Relaxed structures from a DFT study of the reaction O-SiH2(NHtBu)* + NH3 → O-SiH2(NH2)* + tBuNH2 (co-reactant's ligand exchange; following O-H* + SiH2(NHtBu)2 → O-SiH2(NHtBu)* + tBuNH2; the grafted Si is bonded to one O of the surface) on α-cristobalite SiO2(101) with 4.9 single silanols per nm²

They can include metastable forms and reference structures, such as a clean host or a free molecule. Learned potentials proposed many of the starting structures, and made any amorphous part.

A slab (H19NO64Si33), relaxed in r2SCAN+rVV10 with the first 40 atoms held:
117
Lattice="12.8567 0 0 -2.0524 12.6918 0 0 0 25" pbc="T T F"
H 7.08 2.814 6
H 3.353 5.987 6
H -0.375 9.16 6
H 8.755 12.333 6
H 1.73 0.184 6.474
H 10.859 3.357 6.474
H 7.132 6.53 6.474
H 3.405 9.703 6.474
O 5.86 1.102 7.332
O 2.133 4.275 7.332
O 11.262 7.448 7.332
O 7.535 10.621 7.332
Si 6.589 2.542 7.355
Si 2.862 5.715 7.355
Si -0.866 8.888 7.355
Si 8.264 12.061 7.355
Si 2.254 0.294 7.843
O 9.266 0.518 7.774
Si 11.383 3.467 7.843
O 5.539 3.691 7.774
Si 7.656 6.64 7.843
O 1.812 6.864 7.774
Si 3.929 9.813 7.843
O 10.942 10.037 7.774
O 0 2.816 7.898
O 9.129 5.989 7.898
O 5.402 9.162 7.898
O 1.675 12.335 7.898
Si 5.232 0.017 8.345
O 2.383 1.84 8.29
Si 1.505 3.19 8.345
O 11.512 5.013 8.29
Si 10.634 6.363 8.345
O 7.785 8.186 8.29
Si 6.907 9.536 8.345
O 4.058 11.358 8.29
O 7.806 2.577 8.414
O 4.078 5.75 8.414
O 0.351 8.923 8.414
O 9.48 12.096 8.414
Si 9.108 1.721 8.848
O 10.408 2.678 8.862
Si 5.377 4.891 8.854
O 6.679 5.849 8.864
Si 1.649 8.066 8.853
O 2.955 9.017 8.865
Si 10.777 11.238 8.852
O -0.774 12.19 8.864
O 5.268 0.636 9.833
O 1.537 3.832 9.823
O 10.665 7.011 9.82
O 6.903 10.166 9.833
O 8.936 1.148 10.346
O 10.553 10.669 10.346
O 5.19 4.311 10.351
O 1.442 7.505 10.355
O 0.109 2.145 11.233
O 9.178 5.364 11.216
Si 4.603 0.387 11.279
Si 0.878 3.57 11.266
Si 9.985 6.766 11.256
O 5.472 8.532 11.308
Si 6.263 9.947 11.296
O 1.756 11.67 11.26
O 3.585 1.603 11.59
O -0.151 4.767 11.606
O 8.981 7.979 11.595
O 5.266 11.165 11.653
Si 9.424 1.389 11.871
Si 5.665 4.514 11.887
Si 1.917 7.693 11.89
Si 11.067 10.854 11.871
O -0.321 10.22 12.038
O 10.887 0.763 12.133
O 7.143 3.915 12.131
O 3.388 7.068 12.109
O 9.55 2.959 12.225
O 5.771 6.083 12.258
O 2.041 9.246 12.318
O -1.656 12.416 12.267
O 5.756 0.42 12.413
Si 12.439 1.113 12.374
O 2.038 3.59 12.394
Si 8.686 4.315 12.356
O 11.142 6.755 12.387
Si 4.927 7.451 12.389
O 7.445 9.965 12.398
Si 1.203 10.632 12.384
Si 3.356 2.716 12.745
Si -0.394 5.893 12.746
O 8.358 0.646 12.824
O 4.622 3.72 12.837
O 0.874 6.893 12.838
Si 8.754 9.09 12.755
O 10.033 10.076 12.845
Si 5.062 12.311 12.781
O -0.185 1.803 13.834
O 8.913 4.999 13.82
O 1.367 11.33 13.835
O 5.06 8.068 13.892
H 0.72 1.755 14.171
O 3.017 1.97 14.154
H 9.817 4.953 14.16
O -0.742 5.172 14.165
H 5.956 8.187 14.232
O 8.409 8.357 14.167
O 4.915 11.655 14.232
H 3.344 1.067 14.257
H -0.382 4.29 14.311
H 8.741 7.461 14.295
H 1.985 10.869 14.466
H 3.284 9.102 15.001
N 3.155 9.988 15.481
Si 4.616 10.912 15.637
H 5.8 10.087 15.967
H 2.651 9.823 16.343
H 4.357 11.909 16.699

A slab (H19NO64Si33), relaxed in r2SCAN+rVV10 with the first 40 atoms held:
117
Lattice="12.8567 0 0 -2.0524 12.6918 0 0 0 25" pbc="T T F"
H 7.08 2.814 6
H 3.353 5.987 6
H -0.375 9.16 6
H 8.755 12.333 6
H 1.73 0.184 6.474
H 10.859 3.357 6.474
H 7.132 6.53 6.474
H 3.405 9.703 6.474
O 5.86 1.102 7.332
O 2.133 4.275 7.332
O 11.262 7.448 7.332
O 7.535 10.621 7.332
Si 6.589 2.542 7.355
Si 2.862 5.715 7.355
Si -0.866 8.888 7.355
Si 8.264 12.061 7.355
Si 2.254 0.295 7.843
O 9.267 0.518 7.774
Si 11.383 3.467 7.843
O 5.539 3.691 7.774
Si 7.656 6.64 7.843
O 1.812 6.864 7.774
Si 3.929 9.813 7.843
O 10.941 10.037 7.774
O 0 2.816 7.898
O 9.129 5.989 7.898
O 5.402 9.162 7.898
O 1.675 12.335 7.898
Si 5.232 0.017 8.345
O 2.383 1.84 8.29
Si 1.505 3.19 8.345
O 11.512 5.013 8.29
Si 10.634 6.363 8.345
O 7.785 8.186 8.29
Si 6.907 9.536 8.345
O 4.058 11.358 8.29
O 7.806 2.577 8.414
O 4.078 5.75 8.414
O 0.351 8.923 8.414
O 9.481 12.096 8.414
Si 9.109 1.721 8.847
Si 10.774 11.236 8.85
O 10.408 2.678 8.863
Si 5.378 4.892 8.851
O 6.679 5.848 8.863
Si 1.65 8.065 8.857
O 2.953 9.02 8.863
O -0.774 12.187 8.866
O 5.255 0.629 9.841
O 1.539 3.831 9.824
O 10.67 7.016 9.817
O 6.908 10.17 9.83
O 8.94 1.149 10.347
O 5.2 4.297 10.343
O 10.52 10.662 10.335
O 1.461 7.501 10.36
O 0.13 2.134 11.236
O 9.193 5.359 11.206
Si 4.61 0.394 11.298
Si 0.881 3.568 11.268
Si 9.993 6.766 11.253
O 5.465 8.546 11.304
Si 6.27 9.948 11.293
O 1.784 11.669 11.324
O 3.599 1.61 11.633
O -0.158 4.755 11.609
O 8.978 7.97 11.595
O 5.284 11.18 11.646
Si 9.443 1.391 11.866
Si 5.687 4.528 11.871
Si 1.933 7.69 11.902
Si 11.058 10.832 11.851
O -0.335 10.172 11.96
O 10.902 0.758 12.124
O 7.159 3.915 12.127
O 3.406 7.074 12.128
O 9.569 2.96 12.221
O 5.798 6.097 12.215
O -1.645 12.392 12.247
Si 8.704 4.316 12.349
O 2.033 9.246 12.32
O 5.77 0.429 12.432
Si 12.458 1.092 12.367
O 2.043 3.6 12.396
O 11.15 6.757 12.383
Si 4.947 7.46 12.399
O 7.452 9.963 12.395
Si 1.16 10.605 12.386
Si -0.39 5.89 12.743
O 8.376 0.656 12.828
Si 3.371 2.754 12.758
O 4.645 3.747 12.834
O 0.885 6.876 12.834
Si 8.756 9.081 12.754
O 10.037 10.064 12.844
Si 5.085 12.318 12.774
O -0.166 1.767 13.834
O 8.931 5 13.813
O 5.127 8.047 13.898
O 1.089 11.238 13.868
H 9.842 4.973 14.141
H 0.738 1.716 14.173
O 3.042 2.069 14.201
O -0.755 5.173 14.162
H 6.031 8.199 14.2
O 8.412 8.348 14.166
O 4.941 11.646 14.229
H -0.373 4.304 14.327
H 8.723 7.443 14.282
H 1.802 11.751 14.284
H 3.549 1.285 14.45
Si 4.166 11.493 15.644
H 5.23 0.938 15.718
N 2.864 12.666 15.659
H 3.517 10.176 15.778
H 2.191 12.521 16.405
H 5.149 11.724 16.725
